Relaxed structures: Fm-3m KF(100) on Fd-3m Si(110)

3 cells of KF(100) on 2 of Si(110), with [011] along [1-10]; the film is strained by +2.9% and −3.0% in the plane and +0.2% along its normal. The learned potential PET-MAD placed the film on the substrate, for up to three pairs of terminations. DFT then relaxed up to 6 Å on each side of the interface, with the rest of the substrate held and the rest of the film rigid, and the same atoms of each slab alone.

The interface (21 F, 4 H, 21 K and 48 Si atoms), relaxed in r2SCAN+rVV10:
94
Lattice="3.8403 0 0 0 10.862 0 0 0 56" pbc="T T F"
H 0.008 2.223 7.191
H 1.932 4.58 7.191
H 0.008 7.654 7.191
H 1.932 10.011 7.191
Si 1.927 0.02 8.406
Si 0.008 1.355 8.407
Si 1.927 5.451 8.406
Si 0.008 6.786 8.407
Si 0.006 2.723 10.307
Si 1.927 4.077 10.305
Si 0.006 8.154 10.307
Si 1.927 9.508 10.305
Si 1.922 0.004 12.221
Si 0.004 1.359 12.219
Si 1.922 5.435 12.221
Si 0.004 6.79 12.219
Si 0 2.716 14.134
Si 1.92 4.073 14.134
Si 0 8.146 14.134
Si 1.92 9.504 14.134
Si 1.92 0 16.054
Si 0 1.358 16.054
Si 1.92 5.431 16.054
Si 0 6.789 16.054
Si 0 2.716 17.974
Si 1.92 4.073 17.974
Si 0 8.146 17.974
Si 1.92 9.504 17.974
Si 1.92 0 19.894
Si 0 1.358 19.894
Si 1.92 5.431 19.894
Si 0 6.789 19.894
Si 0 2.716 21.814
Si 1.92 4.073 21.814
Si 0 8.146 21.814
Si 1.92 9.504 21.814
Si 1.92 0 23.735
Si 0 1.358 23.735
Si 1.92 5.431 23.735
Si 0 6.789 23.735
Si 1.918 4.047 25.647
Si 3.838 2.685 25.683
Si 3.838 8.153 25.657
Si 1.918 9.51 25.654
Si 1.917 5.517 27.517
Si 3.837 1.32 27.609
Si 3.836 6.841 27.606
Si 1.916 10.823 27.613
Si 1.916 3.757 28.979
Si 1.906 9.293 29.391
Si 3.836 2.614 29.624
Si 3.825 7.966 29.657
F 1.915 10.232 30.805
K 3.838 0.316 32.203
K 0.02 6.718 32.741
K 0.003 3.421 32.988
F 1.932 5.205 33.149
F 1.92 1.657 33.161
F 0.004 7.12 35.48
K 1.922 1.59 35.639
F 0.003 10.592 35.636
F 0.003 3.445 35.684
K 1.925 5.226 35.663
K 1.923 8.893 35.663
F 1.923 1.622 38.278
K 0.003 3.432 38.278
F 1.923 5.243 38.278
K 0.003 7.053 38.278
F 1.923 8.863 38.278
K 0.003 10.674 38.278
K 1.923 1.622 40.921
F 0.003 3.432 40.921
K 1.923 5.243 40.921
F 0.003 7.053 40.921
K 1.923 8.863 40.921
F 0.003 10.674 40.921
F 1.923 1.622 43.565
K 0.003 3.432 43.565
F 1.923 5.243 43.565
K 0.003 7.053 43.565
F 1.923 8.863 43.565
K 0.003 10.674 43.565
K 1.932 1.63 46.21
F 0.005 3.438 46.222
K 1.932 5.251 46.21
F 0.005 7.058 46.222
K 1.932 8.871 46.21
F 0.005 10.679 46.222
F 1.923 1.621 48.832
F 1.923 5.242 48.832
F 1.923 8.862 48.832
K 0.003 3.432 48.856
K 0.003 7.053 48.856
K 0.003 10.674 48.856

The strained slab of Fm-3m KF(100) alone (21 F and 21 K atoms), relaxed in r2SCAN+rVV10:
42
Lattice="3.8403 0 0 0 10.862 0 0 0 30.24" pbc="T T F"
F 1.93 1.629 7.204
K 0.01 3.44 7.185
F 1.93 5.25 7.204
K 0.01 7.061 7.185
F 1.93 8.871 7.204
K 0.01 10.681 7.185
K 1.93 1.629 9.834
F 0.009 3.44 9.825
K 1.93 5.25 9.834
F 0.009 7.061 9.825
K 1.93 8.871 9.834
F 0.009 10.682 9.825
F 1.93 1.629 12.477
K 0.01 3.439 12.477
F 1.93 5.25 12.477
K 0.01 7.06 12.477
F 1.93 8.87 12.477
K 0.01 10.681 12.477
K 1.93 1.629 15.12
F 0.01 3.439 15.12
K 1.93 5.25 15.12
F 0.01 7.06 15.12
K 1.93 8.87 15.12
F 0.01 10.681 15.12
F 1.93 1.629 17.764
K 0.01 3.439 17.764
F 1.93 5.25 17.764
K 0.01 7.06 17.764
F 1.93 8.87 17.764
K 0.01 10.681 17.764
K 1.94 1.637 20.409
F 0.013 3.445 20.421
K 1.94 5.258 20.409
F 0.013 7.065 20.421
K 1.94 8.879 20.409
F 0.013 10.686 20.421
F 1.931 1.628 23.031
F 1.931 5.249 23.031
F 1.931 8.869 23.031
K 0.011 3.439 23.055
K 0.011 7.06 23.055
K 0.011 10.681 23.055
